Relaxed structures from a DFT study of these cases:
- a 2-atom Sb cluster on bare monoclinic HfO2(-111)
- a single Sb adatom on bare monoclinic HfO2(-111)
- a 3-atom Sb cluster on bare monoclinic HfO2(-111)
- a 4-atom Sb cluster on bare monoclinic HfO2(-111)
- a 5-atom Sb cluster on bare monoclinic HfO2(-111)
- a 6-atom Sb cluster on bare monoclinic HfO2(-111)

They can include metastable forms and reference structures, such as a clean host or a free molecule. Learned potentials proposed many of the starting structures, and made any amorphous part.

A slab (Hf36O72Sb3, net moment 1 μB), relaxed in PBEsol with the first 36 atoms held:
111
Lattice="11.8704 0 0 -4.9449 11.0328 0 0 0 27.3" pbc="T T F"
O 7.924 3.174 2
O 2.319 6.852 2
O -3.286 10.529 2
O 10.59 0.416 2.448
O 4.985 4.093 2.448
O -0.62 7.771 2.448
O 4.385 0.5 2.553
O -1.22 4.177 2.553
O 5.045 7.855 2.553
O 8.164 0.628 2.949
Hf 9.442 2.306 2.904
O 2.559 4.306 2.949
Hf 3.837 5.984 2.904
O -3.046 7.983 2.949
Hf -1.768 9.662 2.904
O 1.771 1.988 3.136
O 8.036 5.665 3.136
O 2.431 9.343 3.136
Hf 3.79 2.556 3.16
Hf -1.815 6.234 3.16
Hf 4.451 9.911 3.16
Hf 6.25 0.095 3.445
Hf 0.579 0.316 3.425
Hf 0.645 3.772 3.445
Hf 6.844 3.994 3.425
Hf 6.91 7.45 3.445
Hf 1.239 7.671 3.425
O 5.826 2.098 3.943
O 0.221 5.776 3.943
O 6.486 9.454 3.943
O -0.571 2.208 4.154
O 5.695 5.886 4.154
O 0.09 9.564 4.154
O 8.513 3.06 4.492
O 2.908 6.738 4.492
O -2.697 10.416 4.492
O 3.736 2.891 5.127
O -1.872 6.557 5.129
O 4.394 10.242 5.13
O 6.636 0.182 5.498
O 1.022 3.861 5.498
O 7.296 7.529 5.495
O 0.223 0.264 5.733
O 6.497 3.935 5.732
O 0.889 7.617 5.726
Hf 5.479 2.019 6.024
Hf -0.122 5.699 6.024
Hf 6.147 9.371 6.02
O 4.213 0.427 6.197
O -1.392 4.103 6.223
O 4.877 7.778 6.193
Hf -0.288 2.245 6.301
Hf 5.983 5.911 6.272
Hf 0.374 9.594 6.269
Hf 8.54 3.523 6.511
Hf 2.933 7.215 6.495
Hf -2.681 10.895 6.493
O 9.635 1.665 6.578
O 4.039 5.349 6.572
O -1.572 9.028 6.564
Hf 8.371 0.072 6.748
Hf 2.764 3.761 6.737
Hf -2.837 7.438 6.738
O 1.754 1.843 7.038
O 2.416 9.191 7.044
O 8.032 5.5 7.056
O 7.214 1.92 7.283
O 1.616 5.599 7.271
O -3.99 9.278 7.265
O 4.5 2.884 7.625
O -1.082 6.583 7.628
O 5.171 10.218 7.632
O -0.297 2.672 8.322
O 6.009 6.385 8.278
O 0.392 10.057 8.278
O 3.218 7.24 8.611
O -2.393 10.92 8.609
O 8.838 3.539 8.682
O 2.421 3.682 8.82
O -3.184 7.368 8.809
O 3.096 11.031 8.833
Hf 1.389 1.773 9.332
Hf 7.573 2.004 9.328
Hf 7.677 5.448 9.337
Hf 2.014 5.689 9.32
Hf 2.063 9.138 9.346
Hf -3.594 9.359 9.32
Hf 4.438 3.215 9.593
O 6.457 3.785 9.592
Hf -1.145 6.935 9.592
O 0.887 7.468 9.646
Hf 5.146 10.5 9.6
O 0.22 0.086 9.655
O 5.666 1.468 9.772
O 0.094 5.171 9.835
O 6.363 8.789 9.808
Hf 5.075 7.114 9.869
Hf -0.54 10.826 9.857
Hf -1.155 3.551 9.97
O 3.863 5.272 10.218
O -1.737 8.958 10.216
O 9.496 1.501 10.253
O 3.267 1.675 10.306
O -2.334 5.435 10.292
O 3.929 9 10.316
O 0.398 2.626 10.777
O 6.593 6.253 10.769
O 0.983 9.969 10.767
Sb 8.666 1.402 12.345
Sb 9.93 3.72 13.142
Sb 11.055 1.245 13.689

A slab (Hf36O72Sb3, net moment 1 μB), relaxed in rev-vdW-DF2 with the first 36 atoms held:
111
Lattice="11.8704 0 0 -4.9449 11.0328 0 0 0 27.3" pbc="T T F"
O 7.924 3.174 2
O 2.319 6.852 2
O -3.286 10.529 2
O 10.59 0.416 2.448
O 4.985 4.093 2.448
O -0.62 7.771 2.448
O 4.385 0.5 2.553
O -1.22 4.177 2.553
O 5.045 7.855 2.553
O 8.164 0.628 2.949
Hf 9.442 2.306 2.904
O 2.559 4.306 2.949
Hf 3.837 5.984 2.904
O -3.046 7.983 2.949
Hf -1.768 9.662 2.904
O 1.771 1.988 3.136
O 8.036 5.665 3.136
O 2.431 9.343 3.136
Hf 3.79 2.556 3.16
Hf -1.815 6.234 3.16
Hf 4.451 9.911 3.16
Hf 6.25 0.095 3.445
Hf 0.579 0.316 3.425
Hf 0.645 3.772 3.445
Hf 6.844 3.994 3.425
Hf 6.91 7.45 3.445
Hf 1.239 7.671 3.425
O 5.826 2.098 3.943
O 0.221 5.776 3.943
O 6.486 9.454 3.943
O -0.571 2.208 4.154
O 5.695 5.886 4.154
O 0.09 9.564 4.154
O 8.513 3.06 4.492
O 2.908 6.738 4.492
O -2.697 10.416 4.492
O 3.731 2.892 5.141
O -1.876 6.559 5.144
O 4.39 10.243 5.145
O 6.64 0.184 5.513
O 1.027 3.862 5.513
O 7.301 7.532 5.51
O 0.884 7.615 5.746
O 0.22 0.262 5.754
O 6.492 3.935 5.751
Hf 5.479 2.023 6.046
Hf -0.121 5.701 6.046
Hf 6.146 9.375 6.042
O 4.211 0.426 6.22
O -1.394 4.103 6.245
O 4.873 7.778 6.216
Hf -0.288 2.245 6.327
Hf 5.981 5.913 6.298
Hf 0.373 9.595 6.295
Hf 8.536 3.521 6.53
Hf 2.928 7.21 6.518
Hf -2.683 10.889 6.516
O 9.633 1.661 6.596
O 4.036 5.344 6.591
O -1.574 9.022 6.582
Hf 8.368 0.064 6.775
Hf 2.762 3.751 6.766
Hf -2.839 7.428 6.767
O 1.756 1.839 7.066
O 8.029 5.499 7.083
O 2.416 9.188 7.072
O 7.208 1.916 7.319
O 1.608 5.591 7.312
O -3.998 9.271 7.307
O 4.507 2.878 7.67
O -1.078 6.574 7.673
O 5.176 10.215 7.674
O 5.993 6.374 8.325
O 0.38 10.042 8.326
O -0.3 2.665 8.365
O 3.22 7.235 8.649
O -2.389 10.914 8.647
O 8.837 3.543 8.714
O 2.421 3.673 8.867
O -3.185 7.359 8.857
O 3.089 11.021 8.876
Hf 1.386 1.771 9.391
Hf 7.575 1.999 9.377
Hf 7.67 5.448 9.393
Hf 2.006 5.681 9.374
Hf 2.06 9.134 9.403
Hf -3.602 9.352 9.374
O 0.217 0.086 9.726
Hf 4.436 3.207 9.655
O 6.456 3.781 9.668
Hf -1.15 6.925 9.652
O 0.883 7.462 9.715
Hf 5.138 10.508 9.656
O 5.665 1.455 9.82
O 0.084 5.154 9.882
Hf 5.064 7.111 9.935
O 6.356 8.785 9.863
Hf -0.55 10.817 9.923
Hf -1.174 3.53 10.029
O 9.481 1.505 10.321
O 3.851 5.268 10.295
O -1.749 8.952 10.294
O 3.259 1.665 10.387
O -2.344 5.419 10.368
O 3.92 9 10.395
O 0.392 2.616 10.845
O 6.594 6.254 10.841
O 0.989 9.969 10.839
Sb 8.61 1.396 12.486
Sb 9.957 3.703 13.258
Sb 11.005 1.166 13.828

A slab (Hf36O72Sb4), relaxed in r2SCAN+rVV10 with the first 36 atoms held:
112
Lattice="11.8704 0 0 -4.9449 11.0328 0 0 0 27.3" pbc="T T F"
O 7.924 3.174 2
O 2.319 6.852 2
O -3.286 10.529 2
O 10.59 0.416 2.448
O 4.985 4.093 2.448
O -0.62 7.771 2.448
O 4.385 0.5 2.553
O -1.22 4.177 2.553
O 5.045 7.855 2.553
O 8.164 0.628 2.949
Hf 9.442 2.306 2.904
O 2.559 4.306 2.949
Hf 3.837 5.984 2.904
O -3.046 7.983 2.949
Hf -1.768 9.662 2.904
O 1.771 1.988 3.136
O 8.036 5.665 3.136
O 2.431 9.343 3.136
Hf 3.79 2.556 3.16
Hf -1.815 6.234 3.16
Hf 4.451 9.911 3.16
Hf 6.25 0.095 3.445
Hf 0.579 0.316 3.425
Hf 0.645 3.772 3.445
Hf 6.844 3.994 3.425
Hf 6.91 7.45 3.445
Hf 1.239 7.671 3.425
O 5.826 2.098 3.943
O 0.221 5.776 3.943
O 6.486 9.454 3.943
O -0.571 2.208 4.154
O 5.695 5.886 4.154
O 0.09 9.564 4.154
O 8.513 3.06 4.492
O 2.908 6.738 4.492
O -2.697 10.416 4.492
O 3.731 2.899 5.136
O -1.869 6.563 5.133
O 4.398 10.241 5.13
O 6.634 0.181 5.498
O 1.039 3.859 5.505
O 7.296 7.531 5.501
O 0.227 0.262 5.733
O 6.493 3.95 5.733
O 0.883 7.612 5.735
Hf 5.47 2.037 6.047
Hf -0.116 5.697 6.036
Hf 6.147 9.38 6.032
O 4.211 0.427 6.197
O -1.386 4.103 6.199
O 4.873 7.785 6.219
Hf -0.279 2.244 6.277
Hf 5.967 5.926 6.3
Hf 0.374 9.601 6.269
Hf 8.542 3.522 6.479
Hf 2.927 7.211 6.496
Hf -2.673 10.889 6.501
O 9.643 1.673 6.563
O 4.03 5.362 6.579
O -1.571 9.024 6.564
Hf 8.37 0.08 6.733
Hf -2.832 7.44 6.736
Hf 2.783 3.744 6.776
O 8.032 5.509 7.047
O 2.418 9.195 7.03
O 1.76 1.835 7.051
O 7.226 1.93 7.265
O 1.615 5.6 7.302
O -3.998 9.266 7.282
O -1.097 6.556 7.643
O 5.183 10.254 7.636
O 4.508 2.888 7.651
O -0.274 2.697 8.292
O 6.024 6.388 8.326
O 0.384 10.065 8.276
O 8.832 3.584 8.607
O 3.213 7.277 8.635
O -2.399 10.897 8.613
O 8.023 0.014 8.81
O -3.183 7.342 8.83
O 2.399 3.66 8.871
Hf 7.72 5.4 9.238
Hf 1.407 1.768 9.35
Hf 7.592 2.004 9.319
Hf 1.996 5.682 9.345
Hf 2.038 9.154 9.327
Hf -3.616 9.343 9.337
O 6.5 3.795 9.594
Hf -1.149 6.896 9.617
O 0.859 7.468 9.604
Hf 5.123 10.6 9.601
O 0.215 0.092 9.653
Hf 4.453 3.222 9.703
O 5.697 1.45 9.786
O 0.08 5.148 9.845
Hf -1.185 3.461 9.886
Hf 4.971 7.195 9.884
O 6.345 8.8 9.861
Hf -0.548 10.828 9.872
O 3.938 5.271 10.045
O 9.466 1.607 10.211
O -1.751 8.939 10.227
O 3.248 1.626 10.318
O -2.36 5.351 10.33
O 3.917 9.089 10.264
O 0.323 2.589 10.784
O 6.645 6.243 10.826
O 0.973 9.954 10.77
Sb 5.051 3.24 12.803
Sb 6.191 5.816 12.768
Sb 3.743 7.252 12.899
Sb 3.027 4.775 13.83

A slab (Hf36O72Sb4), relaxed in r2SCAN+rVV10 with the first 36 atoms held:
112
Lattice="11.8704 0 0 -4.9449 11.0328 0 0 0 27.3" pbc="T T F"
O 7.924 3.174 2
O 2.319 6.852 2
O -3.286 10.529 2
O 10.59 0.416 2.448
O 4.985 4.093 2.448
O -0.62 7.771 2.448
O 4.385 0.5 2.553
O -1.22 4.177 2.553
O 5.045 7.855 2.553
O 8.164 0.628 2.949
Hf 9.442 2.306 2.904
O 2.559 4.306 2.949
Hf 3.837 5.984 2.904
O -3.046 7.983 2.949
Hf -1.768 9.662 2.904
O 1.771 1.988 3.136
O 8.036 5.665 3.136
O 2.431 9.343 3.136
Hf 3.79 2.556 3.16
Hf -1.815 6.234 3.16
Hf 4.451 9.911 3.16
Hf 6.25 0.095 3.445
Hf 0.579 0.316 3.425
Hf 0.645 3.772 3.445
Hf 6.844 3.994 3.425
Hf 6.91 7.45 3.445
Hf 1.239 7.671 3.425
O 5.826 2.098 3.943
O 0.221 5.776 3.943
O 6.486 9.454 3.943
O -0.571 2.208 4.154
O 5.695 5.886 4.154
O 0.09 9.564 4.154
O 8.513 3.06 4.492
O 2.908 6.738 4.492
O -2.697 10.416 4.492
O 3.735 2.898 5.134
O -1.869 6.57 5.131
O 4.397 10.243 5.133
O 6.638 0.179 5.498
O 1.033 3.856 5.501
O 7.295 7.536 5.497
O 0.228 0.262 5.732
O 6.49 3.94 5.733
O 0.886 7.616 5.735
Hf 5.481 2.027 6.032
Hf -0.117 5.704 6.042
Hf 6.144 9.377 6.034
O 4.213 0.429 6.193
O -1.387 4.103 6.211
O 4.873 7.783 6.212
Hf -0.287 2.241 6.274
Hf 5.98 5.921 6.276
Hf 0.371 9.597 6.274
Hf 8.537 3.534 6.497
Hf 2.929 7.199 6.506
Hf -2.672 10.892 6.497
O 9.636 1.671 6.561
O 4.04 5.35 6.576
O -1.57 9.033 6.577
Hf 8.373 0.079 6.739
Hf -2.837 7.431 6.743
Hf 2.762 3.762 6.755
O 1.764 1.842 7.048
O 8.026 5.515 7.042
O 2.423 9.188 7.046
O 7.215 1.92 7.28
O 1.618 5.596 7.29
O -3.993 9.277 7.282
O 4.51 2.885 7.645
O -1.11 6.567 7.632
O 5.181 10.251 7.643
O -0.278 2.664 8.291
O 6.012 6.397 8.285
O 0.404 10.094 8.278
O 8.825 3.558 8.616
O 3.215 7.242 8.643
O -2.392 10.931 8.622
O -3.178 7.356 8.841
O 3.088 11.032 8.829
O 2.416 3.681 8.851
Hf 1.411 1.774 9.337
Hf 7.603 2 9.333
Hf 7.665 5.458 9.346
Hf 2.074 9.135 9.313
Hf -3.606 9.364 9.334
Hf 2.005 5.685 9.388
O 0.843 7.477 9.539
Hf 4.466 3.218 9.615
O 6.487 3.781 9.645
Hf -1.157 6.893 9.616
Hf 5.123 10.576 9.617
O 0.221 0.109 9.675
O 0.054 5.132 9.724
O 5.696 1.464 9.841
O 6.351 8.827 9.817
Hf -1.21 3.467 9.859
Hf 5.077 7.145 9.875
Hf -0.534 10.822 9.874
O 9.465 1.597 10.232
O 3.939 5.254 10.173
O -1.741 8.969 10.225
O 3.262 1.681 10.338
O -2.353 5.343 10.33
O 3.925 9.046 10.327
O 0.328 2.612 10.778
O 6.603 6.288 10.78
O 0.987 9.934 10.769
Sb 1.446 4.534 12.704
Sb 1.52 7.432 12.688
Sb -0.847 6.02 13.348
Sb 1.397 6.031 15.11

A slab (Hf36O72Sb4), relaxed in r2SCAN+rVV10 with the first 36 atoms held:
112
Lattice="11.8704 0 0 -4.9449 11.0328 0 0 0 27.3" pbc="T T F"
O 7.924 3.174 2
O 2.319 6.852 2
O -3.286 10.529 2
O 10.59 0.416 2.448
O 4.985 4.093 2.448
O -0.62 7.771 2.448
O 4.385 0.5 2.553
O -1.22 4.177 2.553
O 5.045 7.855 2.553
O 8.164 0.628 2.949
Hf 9.442 2.306 2.904
O 2.559 4.306 2.949
Hf 3.837 5.984 2.904
O -3.046 7.983 2.949
Hf -1.768 9.662 2.904
O 1.771 1.988 3.136
O 8.036 5.665 3.136
O 2.431 9.343 3.136
Hf 3.79 2.556 3.16
Hf -1.815 6.234 3.16
Hf 4.451 9.911 3.16
Hf 6.25 0.095 3.445
Hf 0.579 0.316 3.425
Hf 0.645 3.772 3.445
Hf 6.844 3.994 3.425
Hf 6.91 7.45 3.445
Hf 1.239 7.671 3.425
O 5.826 2.098 3.943
O 0.221 5.776 3.943
O 6.486 9.454 3.943
O -0.571 2.208 4.154
O 5.695 5.886 4.154
O 0.09 9.564 4.154
O 8.513 3.06 4.492
O 2.908 6.738 4.492
O -2.697 10.416 4.492
O 3.734 2.88 5.131
O -1.87 6.578 5.131
O 4.397 10.259 5.131
O 6.639 0.182 5.503
O 1.032 3.847 5.497
O 7.296 7.538 5.501
O 0.231 0.269 5.732
O 6.49 3.938 5.729
O 0.888 7.624 5.739
Hf 5.489 2.017 6.032
Hf -0.122 5.707 6.026
Hf 6.144 9.389 6.055
O 4.214 0.428 6.209
O -1.389 4.106 6.192
O 4.877 7.782 6.196
Hf -0.295 2.241 6.277
Hf 5.98 5.921 6.268
Hf 0.379 9.607 6.291
Hf 8.533 3.545 6.485
Hf 2.934 7.219 6.496
Hf -2.672 10.861 6.494
O 9.645 1.684 6.592
O 4.031 5.348 6.556
O -1.562 9.025 6.577
Hf 2.774 3.766 6.727
Hf 8.39 0.069 6.763
Hf -2.85 7.443 6.755
O 8.021 5.522 7.034
O 1.762 1.82 7.064
O 2.423 9.2 7.056
O 7.224 1.924 7.286
O 1.609 5.594 7.268
O -3.976 9.286 7.285
O 4.521 2.897 7.635
O -1.101 6.546 7.637
O 5.152 10.229 7.639
O -0.232 2.75 8.303
O 5.984 6.36 8.28
O 0.408 10.088 8.3
O 8.834 3.596 8.597
O 3.22 7.22 8.597
O -2.372 10.942 8.65
O 2.42 3.676 8.81
O -3.206 7.359 8.841
O 8.059 0.016 8.88
Hf 1.472 1.72 9.238
Hf 7.595 2.022 9.333
Hf 7.659 5.493 9.347
Hf 2 5.667 9.323
Hf 2.062 9.129 9.339
Hf -3.586 9.377 9.411
O 0.169 0.15 9.467
Hf 4.471 3.255 9.601
O 6.495 3.806 9.637
Hf -1.124 6.884 9.597
O 0.892 7.443 9.619
O 6.341 8.819 9.741
Hf 5.119 10.562 9.683
Hf -1.273 3.5 9.81
O 5.693 1.488 9.857
O 0.11 5.102 9.879
Hf 5.052 7.157 9.851
Hf -0.512 10.828 9.935
O -1.608 8.853 10.078
O 9.459 1.725 10.234
O 3.862 5.276 10.224
O 3.266 1.76 10.3
O -2.339 5.341 10.314
O 3.914 8.973 10.302
O 0.314 2.53 10.844
O 6.59 6.319 10.781
O 1.022 9.954 10.788
Sb -2.693 10.608 12.332
Sb 0.428 1.694 12.706
Sb 5.23 10.846 12.84
Sb 7.173 8.943 13.162

A slab (Hf36O72Sb4), relaxed in r2SCAN+rVV10 with the first 36 atoms held:
112
Lattice="11.8704 0 0 -4.9449 11.0328 0 0 0 27.3" pbc="T T F"
O 7.924 3.174 2
O 2.319 6.852 2
O -3.286 10.529 2
O 10.59 0.416 2.448
O 4.985 4.093 2.448
O -0.62 7.771 2.448
O 4.385 0.5 2.553
O -1.22 4.177 2.553
O 5.045 7.855 2.553
O 8.164 0.628 2.949
Hf 9.442 2.306 2.904
O 2.559 4.306 2.949
Hf 3.837 5.984 2.904
O -3.046 7.983 2.949
Hf -1.768 9.662 2.904
O 1.771 1.988 3.136
O 8.036 5.665 3.136
O 2.431 9.343 3.136
Hf 3.79 2.556 3.16
Hf -1.815 6.234 3.16
Hf 4.451 9.911 3.16
Hf 6.25 0.095 3.445
Hf 0.579 0.316 3.425
Hf 0.645 3.772 3.445
Hf 6.844 3.994 3.425
Hf 6.91 7.45 3.445
Hf 1.239 7.671 3.425
O 5.826 2.098 3.943
O 0.221 5.776 3.943
O 6.486 9.454 3.943
O -0.571 2.208 4.154
O 5.695 5.886 4.154
O 0.09 9.564 4.154
O 8.513 3.06 4.492
O 2.908 6.738 4.492
O -2.697 10.416 4.492
O 3.734 2.91 5.13
O -1.86 6.598 5.135
O 4.399 10.249 5.127
O 6.638 0.174 5.494
O 1.034 3.865 5.501
O 7.308 7.537 5.505
O 0.226 0.266 5.731
O 6.493 3.953 5.738
O 0.889 7.625 5.736
Hf 5.48 2.032 6.021
Hf 6.153 9.37 6.028
O -1.401 4.106 6.144
Hf -0.124 5.713 6.069
O 4.211 0.432 6.172
O 4.872 7.785 6.184
Hf -0.288 2.256 6.259
Hf 5.986 5.939 6.296
Hf 0.369 9.598 6.275
Hf 8.539 3.55 6.49
Hf 2.931 7.192 6.491
Hf -2.675 10.904 6.483
O 9.648 1.675 6.59
O 4.045 5.354 6.586
O -1.555 9.037 6.615
Hf 8.377 0.09 6.722
Hf 2.754 3.779 6.755
Hf -2.802 7.413 6.776
O 1.749 1.853 7.035
O 8.028 5.525 7.059
O 2.426 9.185 7.054
O 7.211 1.92 7.261
O 1.627 5.612 7.296
O -3.981 9.28 7.278
O 4.498 2.863 7.635
O 5.168 10.229 7.627
O -1.12 6.49 7.679
O -0.239 2.836 8.254
O 6.027 6.449 8.3
O 0.451 10.158 8.282
O 8.831 3.544 8.585
O 3.264 7.29 8.634
O -2.364 10.974 8.588
O 8.035 0.014 8.81
O 2.411 3.709 8.852
O -3.15 7.391 8.892
Hf 2.133 9.086 9.24
Hf 1.417 1.83 9.311
Hf 7.603 2.003 9.306
Hf 7.68 5.473 9.333
Hf -3.619 9.397 9.31
Hf 2.089 5.737 9.419
O 0.815 7.508 9.364
O 0.217 0.155 9.515
Hf 4.494 3.219 9.59
O 6.508 3.783 9.595
Hf 5.135 10.619 9.583
Hf -1.237 3.446 9.845
Hf -1.154 6.984 9.76
Hf -0.591 10.88 9.797
O 5.725 1.45 9.89
O 6.37 8.876 9.893
O 4.046 5.191 10.042
Hf 5.096 7.172 9.952
O 0.195 5.167 10.127
O 9.482 1.631 10.207
O -2.302 5.299 10.245
O -1.732 9.092 10.182
O 3.269 1.68 10.305
O 3.939 9.135 10.29
O 0.295 2.56 10.748
O 6.645 6.292 10.786
O 0.974 9.892 10.807
Sb 2.83 6.933 12.292
Sb 0.687 5.119 12.375
Sb 1.126 9.145 12.736
Sb -1.01 7.281 12.825

A slab (Hf36O72Sb4), relaxed in r2SCAN+rVV10 with the first 36 atoms held:
112
Lattice="11.8704 0 0 -4.9449 11.0328 0 0 0 27.3" pbc="T T F"
O 7.924 3.174 2
O 2.319 6.852 2
O -3.286 10.529 2
O 10.59 0.416 2.448
O 4.985 4.093 2.448
O -0.62 7.771 2.448
O 4.385 0.5 2.553
O -1.22 4.177 2.553
O 5.045 7.855 2.553
O 8.164 0.628 2.949
Hf 9.442 2.306 2.904
O 2.559 4.306 2.949
Hf 3.837 5.984 2.904
O -3.046 7.983 2.949
Hf -1.768 9.662 2.904
O 1.771 1.988 3.136
O 8.036 5.665 3.136
O 2.431 9.343 3.136
Hf 3.79 2.556 3.16
Hf -1.815 6.234 3.16
Hf 4.451 9.911 3.16
Hf 6.25 0.095 3.445
Hf 0.579 0.316 3.425
Hf 0.645 3.772 3.445
Hf 6.844 3.994 3.425
Hf 6.91 7.45 3.445
Hf 1.239 7.671 3.425
O 5.826 2.098 3.943
O 0.221 5.776 3.943
O 6.486 9.454 3.943
O -0.571 2.208 4.154
O 5.695 5.886 4.154
O 0.09 9.564 4.154
O 8.513 3.06 4.492
O 2.908 6.738 4.492
O -2.697 10.416 4.492
O 3.738 2.897 5.128
O -1.867 6.569 5.13
O 4.397 10.258 5.132
O 6.639 0.179 5.5
O 1.03 3.859 5.496
O 7.298 7.535 5.497
O 0.226 0.263 5.734
O 6.492 3.94 5.736
O 0.89 7.619 5.734
Hf 5.489 2.025 6.041
Hf -0.12 5.698 6.033
Hf 6.142 9.382 6.031
O 4.217 0.428 6.199
O -1.393 4.108 6.2
O 4.872 7.787 6.181
Hf -0.285 2.242 6.274
Hf 5.977 5.918 6.272
Hf 0.374 9.594 6.272
Hf 8.536 3.527 6.505
Hf 2.936 7.219 6.496
Hf -2.671 10.896 6.497
O 9.649 1.672 6.582
O 4.039 5.354 6.584
O -1.57 9.025 6.566
Hf 2.769 3.755 6.74
Hf -2.836 7.437 6.736
Hf 8.369 0.087 6.752
O 1.762 1.838 7.04
O 8.028 5.511 7.044
O 2.425 9.197 7.048
O 7.227 1.92 7.287
O 1.617 5.6 7.278
O -3.991 9.276 7.276
O 4.494 2.882 7.631
O -1.085 6.566 7.643
O 5.17 10.233 7.645
O -0.243 2.743 8.277
O 6.018 6.439 8.27
O 0.391 10.042 8.282
O 8.826 3.57 8.64
O 3.222 7.257 8.618
O -2.377 10.918 8.614
O 8.026 0.011 8.847
O 2.433 3.684 8.837
O -3.174 7.359 8.824
Hf 1.411 1.785 9.343
Hf 7.688 5.461 9.307
Hf 2.006 5.689 9.329
Hf 2.08 9.134 9.332
Hf -3.601 9.357 9.328
Hf 7.616 2.011 9.381
O 6.452 3.808 9.515
O 0.227 0.112 9.618
Hf 4.454 3.223 9.611
Hf -1.136 6.906 9.613
O 0.884 7.473 9.648
Hf 5.133 10.581 9.612
O 5.668 1.464 9.735
O 0.097 5.159 9.837
Hf -1.177 3.473 9.871
Hf 5.081 7.151 9.868
O 6.367 8.828 9.861
Hf -0.539 10.828 9.854
O 9.553 1.579 10.164
O 3.87 5.296 10.218
O -1.739 8.954 10.226
O 3.258 1.672 10.324
O -2.334 5.374 10.319
O 3.928 9.041 10.329
O 0.344 2.607 10.775
O 6.599 6.254 10.764
O 0.994 9.967 10.774
Sb 7.067 0.867 12.699
Sb 7.148 3.77 12.668
Sb 4.782 2.367 13.351
Sb 7.042 2.375 15.1

A slab (Hf36O72Sb4), relaxed in r2SCAN+rVV10 with the first 36 atoms held:
112
Lattice="11.8704 0 0 -4.9449 11.0328 0 0 0 27.3" pbc="T T F"
O 7.924 3.174 2
O 2.319 6.852 2
O -3.286 10.529 2
O 10.59 0.416 2.448
O 4.985 4.093 2.448
O -0.62 7.771 2.448
O 4.385 0.5 2.553
O -1.22 4.177 2.553
O 5.045 7.855 2.553
O 8.164 0.628 2.949
Hf 9.442 2.306 2.904
O 2.559 4.306 2.949
Hf 3.837 5.984 2.904
O -3.046 7.983 2.949
Hf -1.768 9.662 2.904
O 1.771 1.988 3.136
O 8.036 5.665 3.136
O 2.431 9.343 3.136
Hf 3.79 2.556 3.16
Hf -1.815 6.234 3.16
Hf 4.451 9.911 3.16
Hf 6.25 0.095 3.445
Hf 0.579 0.316 3.425
Hf 0.645 3.772 3.445
Hf 6.844 3.994 3.425
Hf 6.91 7.45 3.445
Hf 1.239 7.671 3.425
O 5.826 2.098 3.943
O 0.221 5.776 3.943
O 6.486 9.454 3.943
O -0.571 2.208 4.154
O 5.695 5.886 4.154
O 0.09 9.564 4.154
O 8.513 3.06 4.492
O 2.908 6.738 4.492
O -2.697 10.416 4.492
O 3.737 2.893 5.128
O -1.868 6.569 5.13
O 4.395 10.254 5.133
O 6.64 0.181 5.501
O 1.029 3.858 5.496
O 7.297 7.536 5.496
O 0.224 0.263 5.734
O 6.49 3.938 5.737
O 0.887 7.618 5.732
Hf 5.49 2.023 6.036
Hf -0.121 5.7 6.033
Hf 6.143 9.382 6.031
O 4.218 0.427 6.201
O -1.394 4.107 6.204
O 4.874 7.784 6.191
Hf -0.287 2.243 6.28
Hf 5.977 5.918 6.274
Hf 0.373 9.594 6.274
Hf 8.535 3.529 6.507
Hf 2.934 7.215 6.497
Hf -2.672 10.893 6.497
O 9.643 1.673 6.583
O 4.037 5.35 6.58
O -1.571 9.027 6.569
Hf 2.764 3.753 6.737
Hf -2.838 7.435 6.738
Hf 8.368 0.082 6.756
O 1.763 1.837 7.04
O 8.027 5.514 7.04
O 2.422 9.194 7.047
O 7.222 1.92 7.292
O 1.615 5.598 7.277
O -3.992 9.278 7.276
O 4.498 2.879 7.629
O -1.085 6.571 7.641
O 5.169 10.234 7.644
O -0.239 2.741 8.283
O 6.01 6.412 8.28
O 0.389 10.041 8.288
O 8.814 3.583 8.645
O 3.218 7.249 8.62
O -2.381 10.922 8.618
O 2.429 3.68 8.832
O -3.178 7.359 8.823
O 3.067 11.029 8.848
Hf 1.407 1.782 9.346
Hf 7.677 5.46 9.323
Hf 2.004 5.685 9.33
Hf 2.073 9.131 9.339
Hf -3.602 9.358 9.329
Hf 7.612 2.009 9.373
O 0.228 0.105 9.64
Hf 4.452 3.217 9.598
O 6.452 3.798 9.564
Hf -1.139 6.909 9.611
Hf 5.131 10.569 9.611
O 0.883 7.468 9.657
O 5.671 1.465 9.777
O 0.093 5.155 9.83
O 6.363 8.816 9.844
Hf -1.185 3.48 9.878
Hf 5.079 7.141 9.877
Hf -0.539 10.829 9.86
O 9.576 1.568 10.078
O 3.866 5.282 10.226
O -1.741 8.956 10.229
O 3.261 1.679 10.334
O -2.332 5.388 10.317
O 3.922 9.027 10.335
O 0.338 2.604 10.785
O 6.593 6.254 10.775
O 0.99 9.969 10.783
Sb 7.707 0.563 12.714
Sb 8.05 3.42 12.67
Sb 10.198 1.746 13.438
Sb 7.94 2.032 15.123
